Relaxed surfaces of RhCo2 (I4/mmm)

Miller indices refer to the conventional cell with roughly a = 2.9 Å, c = 8.7 Å. A slab's termination, or an adsorbate's site, needn't be the most stable one. Unless it was free, the lattice is the bulk crystal's, which may come from another functional.

A (103) slab (12 Co and 6 Rh atoms, net moment 30.7 μB), relaxed in r2SCAN with the first 6 atoms held:
18
Lattice="2.8852 0 0 -1.4426 6.1733 0 0 0 24.7804" pbc="T T F"
Co 1.443 4.143 11.285
Rh 1.443 0.105 11.361
Co 0 2.241 11.438
Co 1.443 2.12 13.342
Rh 0 4.256 13.419
Co 0 0.218 13.495
Co 0 1.985 7.246
Co 1.443 0.039 7.275
Rh 1.443 4.103 7.356
Co 0 0.12 9.168
Rh 1.443 2.216 9.315
Co 0 4.392 9.4
Co 0 6.143 15.38
Rh 0 2.146 15.465
Co 1.443 4.242 15.612
Rh 0 0.258 17.424
Co 1.443 2.377 17.534
Co 0 4.322 17.505

A (110) slab (10 Co and 5 Rh atoms, net moment 25.7 μB), relaxed in r2SCAN with the first 3 atoms held:
15
Lattice="4.0802 0 0 -2.0401 4.4023 0 0 0 22.5005" pbc="T T F"
Rh 0 0 11.25
Co 2.04 1.577 11.25
Co 0 2.826 11.25
Co 2.04 1.547 7.196
Co 0 2.856 7.196
Rh 0 0 7.252
Rh 2.04 0 9.214
Co 0 1.586 9.191
Co 2.04 2.816 9.191
Rh 2.04 0 13.287
Co 0 1.586 13.309
Co 2.04 2.816 13.309
Rh 0 0 15.249
Co 2.04 1.547 15.305
Co 0 2.856 15.305

A (101) slab (8 Co and 4 Rh atoms, net moment 20.7 μB), relaxed in r2SCAN with the first 4 atoms held:
12
Lattice="2.8852 0 0 -1.4426 4.6326 0 0 0 24.325" pbc="T T F"
Rh 1.443 2.836 10.792
Co 0 0.888 11.672
Co 0 3.885 12.653
Rh 1.443 1.937 13.533
Co 1.443 1.123 7.248
Rh 1.443 3.832 8.032
Co 0 1.875 8.903
Co 1.443 0.157 9.883
Co 1.443 4.616 14.442
Co 0 2.898 15.422
Rh 1.443 0.941 16.293
Co 1.443 3.65 17.077

A (213) slab (18 Co and 9 Rh atoms, net moment 45.3 μB), relaxed in r2SCAN with the first 9 atoms held:
27
Lattice="4.852 0 0 0.8578 6.3942 0 0 0 23.8773" pbc="T T F"
Co 1.706 4.979 10.714
Co 4.567 0.689 10.801
Rh 3.136 2.834 10.757
Rh 2.279 0.345 11.939
Co 0.848 2.49 11.895
Co 4.567 4.595 11.983
Co 4.842 0.001 13.076
Rh 2.279 4.251 13.12
Co 3.709 2.106 13.164
Rh 4.796 3.986 7.422
Co 1.359 1.901 7.535
Co 3.376 6.111 7.485
Co 1.144 6.019 8.184
Co 2.405 3.972 8.341
Rh 3.782 1.702 8.374
Co 1.723 0.9 9.58
Co 0.653 3.057 9.626
Rh 4.082 5.251 9.67
Rh 1.333 1.834 14.208
Co 4.762 4.027 14.251
Co 3.692 6.185 14.297
Co 3.01 3.113 15.537
Rh 1.633 5.383 15.503
Co 4.271 1.065 15.693
Co 4.056 5.183 16.342
Co 2.039 0.974 16.392
Rh 0.619 3.098 16.455

A (116) slab (18 Co and 9 Rh atoms, net moment 45.6 μB), relaxed in r2SCAN with the first 9 atoms held:
27
Lattice="4.0802 0 0 0 7.5392 0 0 0 24.0474" pbc="T T F"
Co 2.04 4.221 10.744
Rh 2.04 6.797 10.832
Co 2.04 1.835 10.921
Co 0 2.564 11.935
Rh 0 5.141 12.024
Co 0 0.179 12.112
Co 2.04 0.908 13.126
Rh 2.04 3.485 13.215
Co 2.04 6.062 13.304
Rh 0 4.426 7.446
Co 0 1.852 7.55
Co 0 6.923 7.615
Co 2.04 0.453 8.292
Rh 2.04 2.978 8.363
Co 2.04 5.62 8.43
Co 0 5.726 9.62
Rh 0 0.785 9.728
Co 0 3.365 9.744
Rh 0 1.958 14.32
Co 0 6.917 14.304
Co 0 4.556 14.427
Co 2.04 4.662 15.618
Rh 2.04 7.305 15.685
Co 2.04 2.291 15.756
Co 0 3.36 16.432
Co 0 0.891 16.498
Rh 0 5.857 16.602
